Relaxed surfaces of TiO2 (P321)

Miller indices refer to the conventional cell with roughly a = 8.5 Å, c = 4.5 Å. A slab's termination, or an adsorbate's site, needn't be the most stable one. Unless it was free, the lattice is the bulk crystal's, which may come from another functional.

A (21-31) slab (90 O and 45 Ti atoms), relaxed in r2SCAN with the first 51 atoms held:
135
Lattice="9.5593 0 0 0.4376 12.2897 0 0 0 27.356" pbc="T T F"
O 9.464 3.828 11.441
O 3.196 7.778 11.438
O 6.634 11.958 11.469
Ti 8.627 5.751 11.562
O 8.019 7.45 12.019
O 3.703 0.648 12.122
O 4.79 3.26 12.054
O 6.977 4.751 12.108
O 0.693 8.926 12.111
O 1.84 11.533 12.054
Ti 3.178 2.408 12.425
Ti 2.6 5.988 12.351
O 8.348 0.183 12.811
Ti 6.716 2.935 12.815
O 2.199 4.227 12.813
O 5.516 8.428 12.922
O 7.758 9.927 12.916
Ti 3.557 11.219 12.883
O 1.228 1.833 12.958
O 4.461 5.782 12.95
Ti 0.438 3.571 13.287
Ti 0.513 0.205 13.519
O 9.254 5.345 13.526
Ti 6.978 11.672 13.522
O 6.006 1.31 13.664
Ti 7.315 8.213 13.691
O 3.051 9.533 13.678
O 8.283 2.84 13.821
O 1.992 7 13.793
O 5.283 10.951 13.79
Ti 1.154 8.924 13.914
O 3.489 2.415 14.406
O 6.877 6.432 14.406
O 0.547 10.622 14.371
O 5.79 3.821 14.474
O 9.064 7.923 14.46
O 2.78 12.098 14.463
Ti 4.687 9.16 14.702
Ti 5.265 5.58 14.776
Ti 5.206 2.101 15.234
O 0.875 3.355 15.163
Ti 8.803 6.107 15.167
O 4.286 7.399 15.165
O 9.407 0.809 15.268
O 3.315 5.005 15.31
O 6.547 8.954 15.302
O 7.603 11.6 15.274
Ti 2.525 6.744 15.639
Ti 8.627 2.554 15.874
Ti 2.6 3.377 15.871
O 1.781 8.518 15.878
O 1.014 9.127 7.172
O 9.224 6.703 7.306
O 7.726 9.766 7.419
O 7.085 5.054 7.462
Ti 8.978 8.433 7.801
O 4.349 9.117 7.803
O 4.298 6.055 7.984
Ti 2.564 8.886 8.118
Ti 8.752 5.183 8.211
O 6.738 7.652 8.216
O 3.442 3.618 8.268
Ti 6.169 9.429 8.3
O 1.351 2.009 8.382
Ti 5.991 6.005 8.578
O 0.987 4.614 8.832
O 8.347 3.207 8.875
Ti 2.872 5.231 8.857
O 2.188 7.299 8.924
O 5.665 11.162 8.908
O 7.3 0.786 9.136
Ti 3.037 2.047 9.091
O 4.867 1.538 9.55
Ti 6.633 2.451 9.45
O 2.707 0.027 9.632
Ti 0.435 2.887 9.696
O 5.823 4.263 9.678
O 9.269 8.394 9.687
O 2.042 9.789 9.656
O 8.143 5.829 9.795
O 6.613 9.205 10.308
Ti 1.569 11.657 10.261
Ti 5.078 12 10.308
O 0.124 0.934 10.369
O 5.515 6.782 10.505
O 9.121 10.877 10.478
O 2.353 2.659 10.645
O 3.368 5.241 10.617
Ti 1.486 8.062 10.617
Ti 7.865 0.27 10.795
Ti 8.294 9.3 11.094
O 7.191 2.18 11.172
Ti 4.943 8.482 11.246
Ti 5.254 5.054 11.279
O 0.963 6.387 11.299
O 4.343 10.351 11.268
O 4.698 0.465 16.02
O 8.181 4.548 16.079
O 4.074 10.13 16.124
O 6.932 1.93 16.163
O 0.84 6.031 16.226
Ti 9.324 11.467 16.165
Ti 3.275 12.157 16.393
O 4.445 3.043 16.797
O 5.659 5.567 16.764
O 2.225 1.556 16.883
O 7.931 7.079 16.855
O 1.54 11.087 16.908
Ti 7.162 8.905 17.058
O 8.931 9.633 17.074
Ti 6.319 0.147 17.246
Ti 1.315 9.27 17.482
O 9.344 2.477 17.582
O 2.972 6.567 17.552
O 8.559 12.265 17.588
O 2.01 4.019 17.719
O 6.396 10.587 17.687
Ti 7.41 5.53 17.762
O 5.512 8.298 17.886
Ti 4.442 9.967 17.922
Ti 1.188 6.018 18.053
O 3.909 11.696 18.083
Ti 4.814 6.272 18.235
O 5.779 1.234 18.542
Ti 5.005 2.97 18.537
O 0.725 7.633 18.471
O 2.842 9.272 18.495
Ti 1.878 2.427 18.589
O 6.934 3.616 18.734
O 9.16 5.064 18.695
Ti 8.733 3.291 19.043
O 4.455 4.766 19.077
O 6.523 6.311 19.054
O 3.467 2.323 19.369
O 0.594 2.626 19.966

A (12-31) slab (90 O and 45 Ti atoms), relaxed in r2SCAN with the first 51 atoms held:
135
Lattice="9.5593 0 0 -0.4376 12.2897 0 0 0 27.2756" pbc="T T F"
O 5.64 0.102 11.349
Ti 6.756 5.328 11.505
Ti 3.223 6.151 11.502
Ti 6.44 1.835 11.65
Ti 3.019 2.579 11.897
O 7.217 3.603 12.032
O 1.537 9.253 12.035
O 3.832 7.825 12.052
O 0.421 11.869 12.054
O 8.157 1.134 12.191
O 4.859 5.278 12.157
Ti 9.047 2.815 12.685
O 6.319 8.732 12.741
O 3.363 0.698 12.767
O 0.152 4.664 12.755
Ti 8.031 11.526 12.759
O 1.212 2.131 12.87
O 4.042 10.261 12.898
O 7.363 6.259 12.998
Ti 8.067 8.08 13.242
Ti 4.492 12.052 13.15
O 5.856 1.608 13.515
O 2.627 5.798 13.481
O 8.835 9.837 13.483
Ti 1.649 0.399 13.622
O 3.554 3.275 13.701
O 0.307 7.406 13.671
O 6.418 11.418 13.682
Ti 4.669 8.5 13.857
Ti 1.137 9.323 13.854
Ti 4.353 5.008 14.001
Ti 0.932 5.751 14.249
O 9.447 0.136 14.387
O 8.331 2.751 14.406
O 5.13 6.775 14.383
O 1.745 10.997 14.404
O 6.07 4.306 14.543
O 2.773 8.451 14.508
Ti 6.96 5.988 15.037
Ti 6.382 2.408 15.111
O 1.276 3.87 15.119
O 7.624 7.837 15.107
O 4.232 11.904 15.093
O 2.392 1.144 15.25
O 8.684 5.303 15.222
O 5.276 9.431 15.35
Ti 2.843 2.935 15.502
Ti 5.98 11.253 15.594
O 7.186 0.719 15.835
O 0.54 8.97 15.833
O 3.769 4.78 15.867
O 4.169 5.873 7.367
O 7.126 6.299 7.779
O 0.97 2.347 8.096
O 8.368 3.832 8.204
O 3.588 3.347 8.388
Ti 2.897 5.06 8.386
O 1.623 12.202 8.393
Ti 8.671 5.651 8.544
Ti 2.553 1.579 8.638
Ti 5.557 6.119 8.648
O 4.522 1.023 8.808
O 1.09 5.105 8.832
O -0.067 7.392 8.819
O 6.201 11.638 8.751
Ti 9.019 2.349 9.081
O 7.295 9.252 9.114
Ti 5.268 2.698 9.26
O 5.882 4.515 9.406
Ti 7.813 11.019 9.403
O 9.242 0.363 9.465
O 3.695 5.972 9.738
O 2.361 8.57 9.736
O 0.147 10.219 9.705
O 6.913 2.035 9.763
Ti 4.698 11.598 9.754
Ti 1.023 11.778 10.149
Ti 0.551 8.33 10.172
O 6.112 6.965 10.33
O 4.956 9.788 10.295
O 2.277 1.514 10.44
O 8.377 5.478 10.383
O 2.847 11.198 10.402
O -0.063 3.077 10.685
Ti 6.659 8.727 10.708
Ti 0.629 4.912 10.935
O 4.736 2.634 11.039
O 1.357 6.581 11.139
Ti 3.177 9.402 11.107
O 2.416 4.192 11.239
O 7.423 10.788 11.178
O 8.441 8.208 11.328
Ti 9.129 3.637 15.972
O 1.467 6.421 16.002
Ti 9.032 0.054 16.103
O 4.807 2.302 16.073
O 7.756 10.652 16.112
Ti 2.562 11.662 16.165
Ti 2.177 8.294 16.466
O 7.361 3.311 16.725
O 6.249 5.862 16.743
O 0.002 1.811 16.765
O 3.049 9.991 16.839
O 3.973 7.539 16.912
Ti 8.492 8.77 16.878
O 0.633 11.652 16.973
Ti 4.961 9.033 17.141
O 2.541 2.775 17.423
O 5.486 10.961 17.443
O 0.261 4.289 17.607
O 3.649 0.256 17.698
Ti 4.216 5.562 17.674
Ti 0.971 6.123 17.73
O 8.706 7.028 17.669
O 6.598 8.491 17.68
Ti 4.223 2.287 18.101
O 1.587 7.822 18.094
Ti 6.875 6.522 18.318
O 9.066 9.64 18.323
Ti 0.661 2.398 18.379
O 5.052 3.911 18.35
O 2.589 5.453 18.395
O 6.116 1.566 18.549
Ti 7.094 3.33 18.533
Ti 0.106 11.311 18.809
Ti 6.009 12.086 18.851
O 5.189 6.543 18.959
O 7.814 11.881 19.033
O 1.264 0.9 19.132
O 8.61 2.571 19.226
O 7.427 5.004 19.162
Ti 2.887 12.271 19.515
O 3.667 1.759 19.77
O 1.6 10.943 19.789
O 4.61 11.659 19.95

A (11-20) slab (54 O and 27 Ti atoms), relaxed in r2SCAN with the first 36 atoms held:
81
Lattice="4.4665 0 0 0 14.6388 0 0 0 27.3798" pbc="T T F"
Ti 2.233 5.128 11.4
Ti 2.233 9.511 11.4
O 3.303 3.329 11.509
O 1.163 11.31 11.509
O 1.194 1.649 11.576
O 1.039 6.548 11.578
O 3.428 8.091 11.578
O 3.272 12.989 11.576
Ti 2.233 0 11.83
Ti 0 2.684 12.811
Ti 0 11.955 12.811
O 1.163 4.134 12.904
O 3.303 10.505 12.904
O 3.428 0.864 12.971
O 3.272 5.732 12.956
O 1.194 8.906 12.956
O 1.039 13.774 12.971
Ti 0 7.319 13.234
O 1.039 1.636 14.307
O 3.272 3.236 14.325
O 1.194 11.402 14.325
O 3.428 13.003 14.307
Ti 0 0 14.361
Ti 2.257 4.88 14.361
O 1.163 6.514 14.443
O 3.303 8.125 14.443
Ti 2.21 9.759 14.361
Ti 2.233 2.191 15.626
Ti 2.233 12.447 15.626
O 1.163 3.991 15.735
O 3.303 10.648 15.735
O 3.428 0.771 15.804
O 3.272 5.67 15.802
O 1.194 8.969 15.802
O 1.039 13.868 15.804
Ti 2.233 7.319 16.056
O 3.278 5.841 7.301
O 1.189 8.798 7.301
Ti 2.233 7.319 7.79
Ti 4.151 4.791 8.616
Ti 0.316 9.848 8.616
O 3.287 3.298 8.661
O 1.179 11.341 8.661
O 1.044 1.431 8.75
O 1.015 6.432 8.782
O 3.451 8.207 8.782
O 3.423 13.207 8.75
Ti 0 0 9.332
Ti 2.034 2.421 9.945
Ti 2.432 12.218 9.945
O 1.179 4.131 10.043
O 3.359 5.749 10.023
O 1.107 8.89 10.023
O 3.287 10.508 10.043
Ti 0 7.319 10.199
O 3.233 0.883 10.284
O 1.233 13.756 10.284
Ti 0.048 4.761 16.981
Ti 4.419 9.877 16.981
O 1.266 1.558 17.238
O 3.295 3.213 17.158
O 1.053 6.448 17.219
O 3.413 8.19 17.219
O 1.171 11.426 17.158
O 3.201 13.081 17.238
Ti 0 0 17.495
O 1.037 4.011 18.434
O 3.43 10.628 18.434
Ti 2.444 2.385 18.545
O 3.429 5.735 18.53
O 1.037 8.904 18.53
Ti 2.022 12.254 18.545
O 3.477 0.912 18.721
O 0.989 13.726 18.721
Ti 0 7.319 18.958
Ti 2.087 5.006 19.518
Ti 2.38 9.633 19.518
O 2.756 3.413 20.091
O 1.044 6.391 20.132
O 3.422 8.248 20.132
O 1.71 11.225 20.091

A (21-30) slab (72 O and 36 Ti atoms), relaxed in r2SCAN with the first 44 atoms held:
108
Lattice="4.4665 0 0 0 22.3611 0 0 0 25.4809" pbc="T T F"
O 3.428 22.342 10.735
O 3.272 7.437 10.822
Ti 2.233 9.105 10.76
O 3.272 14.947 10.782
Ti 0 16.558 10.755
O 1.163 13.367 11.033
O 1.163 5.776 11.074
O 1.194 20.773 11.055
Ti 0 11.926 11.216
Ti 2.233 3.988 11.307
Ti 2.21 19.167 11.401
O 3.428 10.17 11.717
O 3.428 2.627 11.75
O 3.303 17.577 11.791
O 1.039 1.113 12.042
O 1.039 8.472 12.044
O 1.163 15.996 12.095
Ti 2.233 22.046 12.135
Ti 0 6.655 12.23
Ti 2.257 14.375 12.323
O 3.303 5.249 12.596
O 3.272 12.755 12.598
O 3.303 20.299 12.582
O 1.194 3.689 12.948
O 1.039 11.179 12.883
O 1.194 18.663 12.965
Ti 0 9.583 13.245
O 3.272 0.572 13.548
Ti 0 2.183 13.522
O 3.428 7.967 13.501
Ti 2.233 17.091 13.527
O 3.272 15.424 13.588
O 1.194 6.398 13.821
O 1.163 13.762 13.84
O 1.163 21.353 13.8
Ti 0 19.912 13.982
Ti 2.233 11.974 14.073
Ti 2.21 4.792 14.167
O 3.428 10.613 14.517
O 3.428 18.156 14.484
O 3.303 3.202 14.557
O 1.039 9.099 14.808
O 1.039 16.458 14.81
O 1.163 1.621 14.861
O 1.278 17.354 7.286
O 1.199 2.498 7.423
O 0.929 9.915 7.446
O 3.31 14.644 7.817
Ti 0.037 16.058 7.945
O 3.317 21.99 7.934
O 3.378 7.106 8.001
Ti 2.246 1.119 8.182
O 1.398 12.753 8.181
O 0.977 20.029 8.201
O 1.15 5.263 8.281
Ti 4.413 8.592 8.324
Ti 0.339 3.727 8.534
Ti 1.859 11.068 8.555
Ti 1.94 18.483 8.553
O 3.503 17.149 8.929
O 3.456 2.198 8.982
O 3.173 9.697 9.051
Ti 2.416 13.923 9.238
Ti 4.34 21.05 9.204
O 1.028 0.43 9.319
O 1.015 15.454 9.299
Ti 2.372 6.321 9.351
O 1.21 7.953 9.421
O 3.19 19.656 9.7
O 3.274 4.717 9.798
O 3.348 12.312 9.75
O 1.112 3.093 10.09
O 1.088 10.645 10.162
O 1.168 18.061 10.158
Ti 4.415 1.513 10.553
Ti 2.194 7.684 14.816
Ti 0.038 14.757 14.929
Ti 2.187 0.076 15.012
O 3.291 5.941 15.317
O 3.352 20.818 15.349
O 3.32 13.234 15.38
O 1.176 4.293 15.789
O 1.303 11.62 15.831
O 1.055 19.228 15.77
O 3.451 15.97 16.219
Ti 0.087 17.699 16.243
O 3.266 1.144 16.263
O 3.235 8.577 16.28
Ti 0.14 10.189 16.41
Ti 2.144 2.813 16.493
O 1.084 14.272 16.472
O 1.225 6.904 16.568
O 1.237 21.737 16.557
Ti 4.205 5.47 16.798
Ti 2.511 12.726 16.927
Ti 2.54 20.17 16.859
O 3.35 3.898 17.309
Ti 2.117 15.495 17.327
O 3.321 18.653 17.291
Ti 0.004 0.393 17.398
O 3.532 11.27 17.389
Ti 2.25 7.898 17.611
O 1.049 16.949 17.626
O 1.097 1.914 17.717
O 1.056 9.365 17.753
O 3.493 6.557 18.113
O 3.422 21.417 18.068
O 2.806 14.018 18.213
